Relaxed structures from a DFT study of an adlayer of CHC on Rh(111)

They can include metastable forms and reference structures, such as a clean host or a free molecule. Learned potentials proposed many of the starting structures, and made any amorphous part.

A slab (C8H4Rh64), relaxed in rev-vdW-DF2 with the first 32 atoms held:
76
Lattice="10.7803 0 0 -5.3901 9.336 0 0 0 25" pbc="T T F"
Rh 0 1.556 6
Rh 2.695 1.556 6
Rh 5.39 1.556 6
Rh 8.085 1.556 6
Rh -1.347 3.89 6
Rh 1.347 3.89 6
Rh 4.043 3.89 6
Rh 6.738 3.89 6
Rh -2.695 6.224 6
Rh 0 6.224 6
Rh 2.695 6.224 6
Rh 5.39 6.224 6
Rh -4.043 8.558 6
Rh -1.348 8.558 6
Rh 1.348 8.558 6
Rh 4.043 8.558 6
Rh 1.347 0.778 8.2
Rh 4.043 0.778 8.2
Rh 6.738 0.778 8.2
Rh 9.433 0.778 8.2
Rh 0 3.112 8.2
Rh 2.695 3.112 8.2
Rh 5.39 3.112 8.2
Rh 8.085 3.112 8.2
Rh -1.347 5.446 8.2
Rh 1.347 5.446 8.2
Rh 4.043 5.446 8.2
Rh 6.738 5.446 8.2
Rh -2.695 7.78 8.2
Rh 0 7.78 8.2
Rh 2.695 7.78 8.2
Rh 5.39 7.78 8.2
Rh -0.004 4.665 10.344
Rh 5.386 4.665 10.344
Rh -2.699 9.333 10.344
Rh 2.691 9.333 10.344
Rh 1.341 2.321 10.375
Rh 4.046 2.317 10.379
Rh 6.731 2.321 10.375
Rh 9.436 2.317 10.379
Rh 2.694 4.659 10.391
Rh 8.084 4.659 10.391
Rh -1.354 6.989 10.375
Rh 1.351 6.985 10.379
Rh 4.036 6.989 10.375
Rh 6.741 6.985 10.379
Rh -0.001 9.327 10.39
Rh 5.389 9.327 10.391
Rh 2.691 1.545 12.631
Rh 8.08 1.545 12.631
Rh -0.006 1.559 12.56
Rh 5.384 1.558 12.559
Rh -1.404 3.841 12.601
Rh 1.394 3.842 12.606
Rh 3.987 3.841 12.602
Rh 6.783 3.842 12.606
Rh -2.701 6.226 12.559
Rh -0.005 6.213 12.631
Rh 2.689 6.227 12.559
Rh 5.386 6.213 12.63
Rh -4.098 8.509 12.602
Rh -1.301 8.51 12.606
Rh 1.291 8.509 12.602
Rh 4.089 8.511 12.606
C 2.691 0.077 13.859
C 8.081 0.076 13.858
C -0.005 4.743 13.858
C 5.385 4.745 13.859
C -0.009 3.407 14.17
C 5.381 3.411 14.172
C -2.704 8.078 14.172
C 2.686 8.077 14.171
H -0.011 2.853 15.11
H 5.379 2.855 15.111
H -2.705 7.523 15.111
H 2.684 7.522 15.11

A slab (C8H4Rh64), relaxed in rev-vdW-DF2 with the first 32 atoms held:
76
Lattice="10.7803 0 0 -5.3901 9.336 0 0 0 25" pbc="T T F"
Rh 0 1.556 6
Rh 2.695 1.556 6
Rh 5.39 1.556 6
Rh 8.085 1.556 6
Rh -1.347 3.89 6
Rh 1.347 3.89 6
Rh 4.043 3.89 6
Rh 6.738 3.89 6
Rh -2.695 6.224 6
Rh 0 6.224 6
Rh 2.695 6.224 6
Rh 5.39 6.224 6
Rh -4.043 8.558 6
Rh -1.348 8.558 6
Rh 1.348 8.558 6
Rh 4.043 8.558 6
Rh 1.347 0.778 8.2
Rh 4.043 0.778 8.2
Rh 6.738 0.778 8.2
Rh 9.433 0.778 8.2
Rh 0 3.112 8.2
Rh 2.695 3.112 8.2
Rh 5.39 3.112 8.2
Rh 8.085 3.112 8.2
Rh -1.347 5.446 8.2
Rh 1.347 5.446 8.2
Rh 4.043 5.446 8.2
Rh 6.738 5.446 8.2
Rh -2.695 7.78 8.2
Rh 0 7.78 8.2
Rh 2.695 7.78 8.2
Rh 5.39 7.78 8.2
Rh 6.739 2.34 10.341
Rh 2.684 4.667 10.333
Rh -1.35 7 10.331
Rh 5.38 9.331 10.335
Rh 2.691 0.004 10.386
Rh 5.403 0.002 10.374
Rh 1.337 2.316 10.388
Rh 4.035 2.329 10.363
Rh 9.432 2.329 10.378
Rh -2.687 4.679 10.389
Rh -0.014 4.657 10.391
Rh 5.388 4.677 10.384
Rh 1.35 7 10.38
Rh 4.038 6.984 10.39
Rh 6.736 6.994 10.376
Rh 2.695 9.327 10.377
Rh 0.032 6.163 12.548
Rh -0.024 1.513 12.649
Rh 8.016 1.483 12.59
Rh 2.717 1.611 12.631
Rh 5.405 1.589 12.61
Rh 1.247 3.822 12.576
Rh -1.333 3.857 12.648
Rh 4.114 3.881 12.551
Rh 6.695 3.945 12.612
Rh 5.424 6.269 12.635
Rh 1.306 8.513 12.647
Rh 3.909 8.498 12.578
Rh -3.977 8.552 12.552
Rh -1.35 8.699 12.561
Rh -2.684 6.241 12.661
Rh 2.682 6.188 12.658
C 2.701 4.614 13.791
C -1.313 7.063 13.76
C 5.367 9.276 13.776
C 8.147 3.142 13.873
C 2.652 3.264 14.118
C -0.137 7.725 14.104
C 5.363 7.926 14.107
C 6.987 2.485 14.178
H 6.512 2.218 15.123
H 2.618 2.801 15.109
H 5.365 7.468 15.101
H 0.254 7.918 15.11

A slab (C8H4Rh64), relaxed in rev-vdW-DF2 with the first 32 atoms held:
76
Lattice="10.7803 0 0 -5.3901 9.336 0 0 0 25" pbc="T T F"
Rh 0 1.556 6
Rh 2.695 1.556 6
Rh 5.39 1.556 6
Rh 8.085 1.556 6
Rh -1.347 3.89 6
Rh 1.347 3.89 6
Rh 4.043 3.89 6
Rh 6.738 3.89 6
Rh -2.695 6.224 6
Rh 0 6.224 6
Rh 2.695 6.224 6
Rh 5.39 6.224 6
Rh -4.043 8.558 6
Rh -1.348 8.558 6
Rh 1.348 8.558 6
Rh 4.043 8.558 6
Rh 1.347 0.778 8.2
Rh 4.043 0.778 8.2
Rh 6.738 0.778 8.2
Rh 9.433 0.778 8.2
Rh 0 3.112 8.2
Rh 2.695 3.112 8.2
Rh 5.39 3.112 8.2
Rh 8.085 3.112 8.2
Rh -1.347 5.446 8.2
Rh 1.347 5.446 8.2
Rh 4.043 5.446 8.2
Rh 6.738 5.446 8.2
Rh -2.695 7.78 8.2
Rh 0 7.78 8.2
Rh 2.695 7.78 8.2
Rh 5.39 7.78 8.2
Rh -4.04 6.998 10.332
Rh 2.708 0 10.362
Rh 5.389 0.013 10.36
Rh 8.077 0.014 10.387
Rh 10.765 0.006 10.356
Rh 4.05 2.324 10.352
Rh 6.719 2.325 10.359
Rh -1.358 2.356 10.371
Rh 1.345 2.353 10.358
Rh -2.686 4.672 10.389
Rh 0 4.671 10.393
Rh 2.686 4.661 10.362
Rh 5.402 4.657 10.384
Rh -1.343 6.992 10.385
Rh 1.329 6.998 10.37
Rh 4.03 7.009 10.36
Rh 2.628 1.537 12.536
Rh -0.006 1.584 12.533
Rh 4.021 3.94 12.542
Rh 2.675 6.216 12.539
Rh -1.407 8.533 12.538
Rh 8.151 1.505 12.587
Rh -1.329 3.911 12.636
Rh 6.727 3.912 12.569
Rh 5.304 6.181 12.558
Rh 1.424 8.506 12.557
Rh 4.058 8.549 12.64
Rh -4.063 8.659 12.558
Rh 1.342 3.882 12.7
Rh -2.713 6.231 12.669
Rh -0.02 6.234 12.679
Rh 5.318 1.512 13.423
C 6.694 7.029 13.774
C 6.945 2.423 13.946
C 3.678 2.479 13.944
C -0.038 8.952 13.924
C 8.108 3.14 14.131
C 5.522 7.706 14.107
C 2.759 3.483 14.208
C 0.318 7.642 14.195
H 8.546 3.451 15.088
H 5.134 7.938 15.104
H 2.572 3.997 15.159
H 0.601 7.209 15.163

A slab (C10H5Rh64), relaxed in rev-vdW-DF2 with the first 32 atoms held:
79
Lattice="10.7803 0 0 -5.3901 9.336 0 0 0 25" pbc="T T F"
Rh 0 1.556 6
Rh 2.695 1.556 6
Rh 5.39 1.556 6
Rh 8.085 1.556 6
Rh -1.347 3.89 6
Rh 1.347 3.89 6
Rh 4.043 3.89 6
Rh 6.738 3.89 6
Rh -2.695 6.224 6
Rh 0 6.224 6
Rh 2.695 6.224 6
Rh 5.39 6.224 6
Rh -4.043 8.558 6
Rh -1.348 8.558 6
Rh 1.348 8.558 6
Rh 4.043 8.558 6
Rh 1.347 0.778 8.2
Rh 4.043 0.778 8.2
Rh 6.738 0.778 8.2
Rh 9.433 0.778 8.2
Rh 0 3.112 8.2
Rh 2.695 3.112 8.2
Rh 5.39 3.112 8.2
Rh 8.085 3.112 8.2
Rh -1.347 5.446 8.2
Rh 1.347 5.446 8.2
Rh 4.043 5.446 8.2
Rh 6.738 5.446 8.2
Rh -2.695 7.78 8.2
Rh 0 7.78 8.2
Rh 2.695 7.78 8.2
Rh 5.39 7.78 8.2
Rh -0.001 0.008 10.35
Rh 4.034 7.002 10.35
Rh -2.686 9.332 10.346
Rh 2.708 9.334 10.349
Rh 5.39 0.013 10.354
Rh 4.047 2.323 10.354
Rh 6.721 2.326 10.355
Rh -1.355 2.353 10.376
Rh 1.347 2.363 10.369
Rh -2.696 4.669 10.411
Rh -0.009 4.672 10.414
Rh 2.671 4.66 10.369
Rh 5.385 4.663 10.363
Rh -4.027 6.99 10.357
Rh -1.35 6.995 10.405
Rh 1.326 6.999 10.379
Rh 0.025 1.547 12.533
Rh 8.139 1.469 12.533
Rh 2.647 1.561 12.54
Rh 3.994 3.946 12.548
Rh 2.715 6.244 12.53
Rh 5.323 6.159 12.543
Rh -1.356 8.604 12.55
Rh 1.459 8.565 12.527
Rh -4.015 8.659 12.544
Rh 6.683 3.871 12.555
Rh 4.096 8.539 12.641
Rh -1.367 3.749 12.786
Rh 0.114 6.324 12.796
Rh 1.353 3.886 12.942
Rh -2.718 6.235 12.902
Rh 5.339 1.572 13.435
C 6.576 7.101 13.796
C -1.319 5.419 13.933
C 3.662 2.484 13.972
C 7.011 2.51 13.966
C -0.007 8.989 13.952
C 5.412 7.772 14.131
C 8.359 2.608 14.259
C 2.872 3.574 14.321
C -0.152 4.801 14.332
C 0.602 7.784 14.258
H 5.04 7.989 15.14
H 8.888 2.42 15.198
H 1.049 7.446 15.198
H 2.877 4.14 15.26
H 0.199 4.633 15.357

A slab (C10H5Rh64), relaxed in rev-vdW-DF2 with the first 32 atoms held:
79
Lattice="10.7803 0 0 -5.3901 9.336 0 0 0 25" pbc="T T F"
Rh 0 1.556 6
Rh 2.695 1.556 6
Rh 5.39 1.556 6
Rh 8.085 1.556 6
Rh -1.347 3.89 6
Rh 1.347 3.89 6
Rh 4.043 3.89 6
Rh 6.738 3.89 6
Rh -2.695 6.224 6
Rh 0 6.224 6
Rh 2.695 6.224 6
Rh 5.39 6.224 6
Rh -4.043 8.558 6
Rh -1.348 8.558 6
Rh 1.348 8.558 6
Rh 4.043 8.558 6
Rh 1.347 0.778 8.2
Rh 4.043 0.778 8.2
Rh 6.738 0.778 8.2
Rh 9.433 0.778 8.2
Rh 0 3.112 8.2
Rh 2.695 3.112 8.2
Rh 5.39 3.112 8.2
Rh 8.085 3.112 8.2
Rh -1.347 5.446 8.2
Rh 1.347 5.446 8.2
Rh 4.043 5.446 8.2
Rh 6.738 5.446 8.2
Rh -2.695 7.78 8.2
Rh 0 7.78 8.2
Rh 2.695 7.78 8.2
Rh 5.39 7.78 8.2
Rh -0.004 0.007 10.35
Rh 5.398 4.662 10.346
Rh 4.035 6.999 10.35
Rh 2.703 9.326 10.349
Rh 2.697 0.007 10.363
Rh 5.388 0.019 10.355
Rh 4.054 2.336 10.354
Rh 6.726 2.328 10.354
Rh -1.356 2.354 10.379
Rh 1.343 2.359 10.369
Rh -2.69 4.673 10.404
Rh -0.007 4.674 10.414
Rh 2.669 4.654 10.369
Rh -4.024 6.994 10.357
Rh -1.348 7.002 10.411
Rh 1.327 6.999 10.376
Rh -0.007 1.529 12.53
Rh 8.135 1.456 12.527
Rh 2.623 1.57 12.547
Rh 4.014 3.929 12.54
Rh 6.693 3.875 12.55
Rh 2.715 6.207 12.532
Rh 5.317 6.151 12.544
Rh -4.02 8.648 12.543
Rh 1.45 8.555 12.533
Rh 4.086 8.521 12.641
Rh -1.358 8.615 12.555
Rh -1.378 3.741 12.796
Rh 0.113 6.312 12.785
Rh 1.353 3.888 12.941
Rh -2.716 6.238 12.902
Rh 5.351 1.593 13.434
C 6.571 7.093 13.796
C -1.309 5.436 13.933
C 7.034 2.514 13.952
C 3.723 2.589 13.972
C -0.016 9.012 13.966
C 5.408 7.766 14.132
C 8.383 2.588 14.259
C 2.384 2.728 14.32
C -0.191 4.732 14.331
C 0.573 7.795 14.259
H 5.035 7.979 15.141
H 8.9 2.369 15.198
H 0.999 7.43 15.199
H 1.895 2.441 15.26
H 0.129 4.511 15.356

A slab (C10H5Rh64), relaxed in rev-vdW-DF2 with the first 32 atoms held:
79
Lattice="10.7803 0 0 -5.3901 9.336 0 0 0 25" pbc="T T F"
Rh 0 1.556 6
Rh 2.695 1.556 6
Rh 5.39 1.556 6
Rh 8.085 1.556 6
Rh -1.347 3.89 6
Rh 1.347 3.89 6
Rh 4.043 3.89 6
Rh 6.738 3.89 6
Rh -2.695 6.224 6
Rh 0 6.224 6
Rh 2.695 6.224 6
Rh 5.39 6.224 6
Rh -4.043 8.558 6
Rh -1.348 8.558 6
Rh 1.348 8.558 6
Rh 4.043 8.558 6
Rh 1.347 0.778 8.2
Rh 4.043 0.778 8.2
Rh 6.738 0.778 8.2
Rh 9.433 0.778 8.2
Rh 0 3.112 8.2
Rh 2.695 3.112 8.2
Rh 5.39 3.112 8.2
Rh 8.085 3.112 8.2
Rh -1.347 5.446 8.2
Rh 1.347 5.446 8.2
Rh 4.043 5.446 8.2
Rh 6.738 5.446 8.2
Rh -2.695 7.78 8.2
Rh 0 7.78 8.2
Rh 2.695 7.78 8.2
Rh 5.39 7.78 8.2
Rh 2.687 4.688 10.338
Rh -2.693 9.331 10.346
Rh 1.331 2.341 10.363
Rh 4.052 2.341 10.352
Rh 6.752 2.331 10.374
Rh 9.413 2.326 10.372
Rh -0.011 4.67 10.352
Rh 5.387 4.684 10.363
Rh 8.074 4.683 10.353
Rh -4.038 6.995 10.356
Rh -1.353 6.985 10.351
Rh 1.333 7.025 10.391
Rh 4.026 7.017 10.402
Rh 0.009 9.332 10.38
Rh 2.693 9.331 10.434
Rh 5.373 9.322 10.379
Rh 2.686 1.547 12.515
Rh 0.048 1.565 12.533
Rh 5.333 1.606 12.541
Rh -1.317 3.871 12.52
Rh 0.005 6.211 12.542
Rh 5.351 6.185 12.527
Rh -4.025 8.639 12.55
Rh -1.387 8.623 12.53
Rh 1.303 3.865 12.611
Rh 4.076 3.851 12.601
Rh 6.665 3.876 12.553
Rh 2.648 6.219 12.629
Rh 8.07 1.653 12.859
Rh 4.143 8.492 12.873
Rh 1.226 8.595 12.983
Rh -2.72 6.218 13.373
C 7.993 4.338 13.949
C 2.841 4.511 13.892
C -1.071 7.11 13.938
C 6.479 7.253 13.936
C 2.933 9.303 14.057
C 8.613 3.14 14.266
C 1.737 5.196 14.258
C 5.143 7.318 14.287
C -0.351 8.226 14.32
C 7.214 0.597 14.473
H 9.084 2.816 15.199
H 1.233 5.487 15.177
H 4.648 7.048 15.223
H -0.414 8.771 15.266
H 6.729 0.932 15.385

A slab (C10H5Rh64), relaxed in rev-vdW-DF2 with the first 32 atoms held:
79
Lattice="10.7803 0 0 -5.3901 9.336 0 0 0 25" pbc="T T F"
Rh 0 1.556 6
Rh 2.695 1.556 6
Rh 5.39 1.556 6
Rh 8.085 1.556 6
Rh -1.347 3.89 6
Rh 1.347 3.89 6
Rh 4.043 3.89 6
Rh 6.738 3.89 6
Rh -2.695 6.224 6
Rh 0 6.224 6
Rh 2.695 6.224 6
Rh 5.39 6.224 6
Rh -4.043 8.558 6
Rh -1.348 8.558 6
Rh 1.348 8.558 6
Rh 4.043 8.558 6
Rh 1.347 0.778 8.2
Rh 4.043 0.778 8.2
Rh 6.738 0.778 8.2
Rh 9.433 0.778 8.2
Rh 0 3.112 8.2
Rh 2.695 3.112 8.2
Rh 5.39 3.112 8.2
Rh 8.085 3.112 8.2
Rh -1.347 5.446 8.2
Rh 1.347 5.446 8.2
Rh 4.043 5.446 8.2
Rh 6.738 5.446 8.2
Rh -2.695 7.78 8.2
Rh 0 7.78 8.2
Rh 2.695 7.78 8.2
Rh 5.39 7.78 8.2
Rh -1.34 2.326 10.342
Rh -4.042 7.008 10.334
Rh 2.687 0.013 10.408
Rh 10.774 -0.001 10.382
Rh 1.365 2.341 10.424
Rh 4.03 2.332 10.364
Rh 6.741 2.327 10.359
Rh 0.007 4.643 10.406
Rh 2.688 4.674 10.364
Rh 5.398 4.661 10.36
Rh 8.092 4.65 10.379
Rh -1.357 6.987 10.368
Rh 1.339 7.011 10.354
Rh 4.044 7.019 10.367
Rh -0.003 9.33 10.353
Rh 2.687 9.316 10.386
Rh 7.981 1.513 12.547
Rh -0.095 6.156 12.525
Rh 2.736 6.249 12.544
Rh -1.436 8.504 12.507
Rh 0.082 1.507 12.584
Rh 5.397 1.613 12.554
Rh 4.085 3.916 12.575
Rh 6.696 3.895 12.567
Rh -2.68 6.151 12.6
Rh 5.321 6.191 12.575
Rh -4.075 8.529 12.635
Rh 4.015 8.604 12.626
Rh -1.377 3.836 12.656
Rh 1.315 3.952 12.937
Rh 2.714 1.467 12.967
Rh 1.252 8.511 12.96
C 9.404 2.255 13.782
C 5.167 0.176 13.862
C 1.389 6.738 13.873
C 6.683 7.043 13.861
C 3.041 3.312 14.031
C 9.352 0.903 14.108
C 6.727 5.708 14.17
C 3.852 0.241 14.295
C 0.812 5.546 14.29
C 1.958 2.685 14.517
H 9.29 0.442 15.1
H 6.723 5.16 15.114
H 0.383 5.264 15.256
H -1.985 9.311 15.257
H 1.48 2.43 15.46

A slab (C12H6Rh64), relaxed in rev-vdW-DF2 with the first 32 atoms held:
82
Lattice="10.7803 0 0 -5.3901 9.336 0 0 0 25" pbc="T T F"
Rh 0 1.556 6
Rh 2.695 1.556 6
Rh 5.39 1.556 6
Rh 8.085 1.556 6
Rh -1.347 3.89 6
Rh 1.347 3.89 6
Rh 4.043 3.89 6
Rh 6.738 3.89 6
Rh -2.695 6.224 6
Rh 0 6.224 6
Rh 2.695 6.224 6
Rh 5.39 6.224 6
Rh -4.043 8.558 6
Rh -1.348 8.558 6
Rh 1.348 8.558 6
Rh 4.043 8.558 6
Rh 1.347 0.778 8.2
Rh 4.043 0.778 8.2
Rh 6.738 0.778 8.2
Rh 9.433 0.778 8.2
Rh 0 3.112 8.2
Rh 2.695 3.112 8.2
Rh 5.39 3.112 8.2
Rh 8.085 3.112 8.2
Rh -1.347 5.446 8.2
Rh 1.347 5.446 8.2
Rh 4.043 5.446 8.2
Rh 6.738 5.446 8.2
Rh -2.695 7.78 8.2
Rh 0 7.78 8.2
Rh 2.695 7.78 8.2
Rh 5.39 7.78 8.2
Rh 9.415 2.353 10.343
Rh -2.705 4.688 10.345
Rh 5.391 4.693 10.348
Rh -1.355 6.982 10.349
Rh 8.085 0.003 10.441
Rh 1.327 2.341 10.354
Rh 6.753 2.335 10.369
Rh 4.055 2.35 10.354
Rh 0 4.659 10.382
Rh 2.676 4.672 10.361
Rh -4.037 7.008 10.376
Rh 1.329 7.023 10.39
Rh 4.024 7.023 10.401
Rh -2.698 9.333 10.357
Rh 0.008 9.333 10.374
Rh 5.39 9.321 10.376
Rh -0.147 1.505 12.502
Rh 2.787 1.527 12.509
Rh 5.365 1.599 12.538
Rh -1.374 3.912 12.526
Rh 6.658 3.88 12.544
Rh -0.007 6.198 12.547
Rh 5.352 6.181 12.509
Rh -1.365 8.569 12.517
Rh 4.093 3.859 12.591
Rh 2.622 6.195 12.622
Rh -4.043 8.677 12.717
Rh 8.019 1.661 12.888
Rh 1.292 3.823 12.885
Rh 4.096 8.421 12.909
Rh 1.221 8.572 12.996
Rh -2.755 6.225 13.443
C 1.205 2.028 13.769
C 7.945 4.339 13.978
C 2.991 4.596 13.957
C -1.075 7.074 13.97
C 6.406 7.201 14.005
C 2.922 9.301 14.08
C 1.784 0.84 14.193
C 8.579 3.147 14.277
C 5.059 7.198 14.318
C -0.352 8.195 14.328
C 1.889 5.258 14.361
C 7.197 0.583 14.496
H 2.144 0.518 15.174
H 9.097 2.834 15.189
H 4.535 6.84 15.208
H 1.415 5.604 15.276
H -0.426 8.765 15.261
H 6.709 0.909 15.411

A slab (C12H6Rh64), relaxed in rev-vdW-DF2 with the first 32 atoms held:
82
Lattice="10.7803 0 0 -5.3901 9.336 0 0 0 25" pbc="T T F"
Rh 0 1.556 6
Rh 2.695 1.556 6
Rh 5.39 1.556 6
Rh 8.085 1.556 6
Rh -1.347 3.89 6
Rh 1.347 3.89 6
Rh 4.043 3.89 6
Rh 6.738 3.89 6
Rh -2.695 6.224 6
Rh 0 6.224 6
Rh 2.695 6.224 6
Rh 5.39 6.224 6
Rh -4.043 8.558 6
Rh -1.348 8.558 6
Rh 1.348 8.558 6
Rh 4.043 8.558 6
Rh 1.347 0.778 8.2
Rh 4.043 0.778 8.2
Rh 6.738 0.778 8.2
Rh 9.433 0.778 8.2
Rh 0 3.112 8.2
Rh 2.695 3.112 8.2
Rh 5.39 3.112 8.2
Rh 8.085 3.112 8.2
Rh -1.347 5.446 8.2
Rh 1.347 5.446 8.2
Rh 4.043 5.446 8.2
Rh 6.738 5.446 8.2
Rh -2.695 7.78 8.2
Rh 0 7.78 8.2
Rh 2.695 7.78 8.2
Rh 5.39 7.78 8.2
Rh -0.009 9.306 10.348
Rh 2.701 0.004 10.363
Rh 1.35 2.323 10.362
Rh 4.047 2.312 10.351
Rh 6.746 2.336 10.383
Rh 9.419 2.313 10.401
Rh -0.013 4.652 10.363
Rh 2.675 4.672 10.356
Rh 5.399 4.667 10.359
Rh 8.08 4.674 10.367
Rh -4.027 7.014 10.35
Rh -1.369 6.999 10.35
Rh 1.338 7.015 10.373
Rh 4.04 7.016 10.371
Rh 2.694 9.333 10.424
Rh 5.38 9.324 10.396
Rh 5.445 1.462 12.524
Rh -1.325 3.9 12.531
Rh 4.02 3.984 12.5
Rh 0.031 6.178 12.534
Rh 2.691 6.206 12.526
Rh 5.364 6.215 12.513
Rh -4.004 8.572 12.541
Rh 0.06 1.523 12.621
Rh 1.34 3.966 12.586
Rh -1.372 8.528 12.56
Rh 6.629 3.861 12.733
Rh 2.766 1.548 12.915
Rh 8.115 1.645 12.872
Rh 1.278 8.492 12.879
Rh 4.143 8.484 12.911
Rh -2.706 6.225 13.505
C 4.354 2.417 13.803
C 1.235 2.659 13.965
C 8.071 4.325 14.049
C -1.06 7.192 13.996
C 6.454 7.228 13.978
C 2.852 9.279 14.047
C 5.084 3.523 14.215
C 8.693 3.115 14.302
C 0.292 7.282 14.29
C 5.109 7.294 14.31
C 7.105 0.558 14.415
C 1.222 1.377 14.377
H -1.541 2.775 15.188
H 5.163 4.036 15.178
H 0.819 7.011 15.211
H 4.602 6.975 15.226
H 1.142 0.792 15.289
H 6.574 0.857 15.315

A slab (C12H6Rh64), relaxed in rev-vdW-DF2 with the first 32 atoms held:
82
Lattice="10.7803 0 0 -5.3901 9.336 0 0 0 25" pbc="T T F"
Rh 0 1.556 6
Rh 2.695 1.556 6
Rh 5.39 1.556 6
Rh 8.085 1.556 6
Rh -1.347 3.89 6
Rh 1.347 3.89 6
Rh 4.043 3.89 6
Rh 6.738 3.89 6
Rh -2.695 6.224 6
Rh 0 6.224 6
Rh 2.695 6.224 6
Rh 5.39 6.224 6
Rh -4.043 8.558 6
Rh -1.348 8.558 6
Rh 1.348 8.558 6
Rh 4.043 8.558 6
Rh 1.347 0.778 8.2
Rh 4.043 0.778 8.2
Rh 6.738 0.778 8.2
Rh 9.433 0.778 8.2
Rh 0 3.112 8.2
Rh 2.695 3.112 8.2
Rh 5.39 3.112 8.2
Rh 8.085 3.112 8.2
Rh -1.347 5.446 8.2
Rh 1.347 5.446 8.2
Rh 4.043 5.446 8.2
Rh 6.738 5.446 8.2
Rh -2.695 7.78 8.2
Rh 0 7.78 8.2
Rh 2.695 7.78 8.2
Rh 5.39 7.78 8.2
Rh 1.343 2.334 10.344
Rh 4.059 2.341 10.344
Rh 2.708 4.677 10.35
Rh 5.383 4.661 10.348
Rh 4.065 7.001 10.348
Rh 8.084 0.002 10.389
Rh 6.748 2.35 10.355
Rh 9.416 2.338 10.379
Rh 0.001 4.695 10.38
Rh 8.07 4.689 10.352
Rh -1.348 6.999 10.442
Rh 1.347 6.995 10.376
Rh 6.744 6.98 10.354
Rh -2.672 9.321 10.381
Rh 0.006 9.318 10.406
Rh 5.383 9.326 10.376
Rh 2.621 1.521 12.496
Rh 0.023 1.583 12.521
Rh -1.336 3.911 12.528
Rh 1.267 3.853 12.507
Rh 6.675 3.888 12.536
Rh 5.355 6.171 12.531
Rh 2.74 6.268 12.539
Rh -4.04 8.58 12.523
Rh 5.466 1.573 12.554
Rh 1.374 8.545 12.627
Rh 8.126 1.691 12.88
Rh 3.997 3.872 12.95
Rh 0.073 6.202 12.943
Rh 4.141 8.534 12.854
Rh -1.327 8.649 12.885
Rh -2.871 6.131 13.526
C 4.109 2.093 13.848
C 2.5 4.846 13.854
C 7.979 0.151 13.974
C 7.967 4.231 13.987
C 6.29 7.136 13.978
C 3.528 0.899 14.25
C 8.655 3.076 14.309
C 1.178 4.935 14.276
C -1.377 7.01 14.258
C 2.691 8.192 14.325
C 5.635 8.316 14.281
C -0.245 7.715 14.431
H 3.114 0.598 15.217
H -1.596 2.808 15.228
H 0.717 4.686 15.237
H 2.647 7.575 15.219
H -5.14 8.915 15.198
H 0.3 8.096 15.291

A slab (C12H6Rh64), relaxed in rev-vdW-DF2 with the first 32 atoms held:
82
Lattice="10.7803 0 0 -5.3901 9.336 0 0 0 25" pbc="T T F"
Rh 0 1.556 6
Rh 2.695 1.556 6
Rh 5.39 1.556 6
Rh 8.085 1.556 6
Rh -1.347 3.89 6
Rh 1.347 3.89 6
Rh 4.043 3.89 6
Rh 6.738 3.89 6
Rh -2.695 6.224 6
Rh 0 6.224 6
Rh 2.695 6.224 6
Rh 5.39 6.224 6
Rh -4.043 8.558 6
Rh -1.348 8.558 6
Rh 1.348 8.558 6
Rh 4.043 8.558 6
Rh 1.347 0.778 8.2
Rh 4.043 0.778 8.2
Rh 6.738 0.778 8.2
Rh 9.433 0.778 8.2
Rh 0 3.112 8.2
Rh 2.695 3.112 8.2
Rh 5.39 3.112 8.2
Rh 8.085 3.112 8.2
Rh -1.347 5.446 8.2
Rh 1.347 5.446 8.2
Rh 4.043 5.446 8.2
Rh 6.738 5.446 8.2
Rh -2.695 7.78 8.2
Rh 0 7.78 8.2
Rh 2.695 7.78 8.2
Rh 5.39 7.78 8.2
Rh 1.34 2.322 10.343
Rh 4.053 2.346 10.34
Rh 2.7 4.68 10.349
Rh 5.39 0.007 10.377
Rh 9.416 2.334 10.37
Rh 6.746 2.361 10.353
Rh 0.001 4.691 10.376
Rh 5.37 4.673 10.372
Rh 8.067 4.692 10.351
Rh -4.026 6.996 10.353
Rh -1.342 7.003 10.436
Rh 1.334 7.02 10.408
Rh 4.059 7.004 10.356
Rh -2.663 9.317 10.367
Rh 2.695 9.335 10.4
Rh 5.378 9.317 10.374
Rh 0.015 1.528 12.523
Rh 2.604 1.504 12.498
Rh 5.423 1.592 12.544
Rh 1.259 3.818 12.501
Rh -1.339 3.888 12.514
Rh 6.665 3.9 12.546
Rh 5.353 6.172 12.537
Rh 2.726 6.273 12.527
Rh -4.041 8.562 12.531
Rh 1.331 8.593 12.678
Rh 8.094 1.668 12.818
Rh 0.094 6.178 12.866
Rh 4.15 8.495 12.917
Rh -1.343 8.651 12.915
Rh 3.979 3.862 12.956
Rh -2.831 6.159 13.497
C 2.489 4.852 13.84
C 4.061 2.076 13.864
C 7.969 4.26 13.982
C 6.395 7.256 13.978
C 2.795 9.267 13.989
C 1.164 4.927 14.247
C -1.297 6.993 14.203
C 7.069 0.611 14.316
C 3.481 0.88 14.272
C 8.641 3.082 14.262
C 5.06 7.3 14.323
C -0.125 7.641 14.386
H 3.024 0.588 15.223
H 6.516 0.898 15.207
H 9.146 2.755 15.177
H 0.696 4.716 15.213
H 4.551 6.967 15.23
H 0.434 7.904 15.282
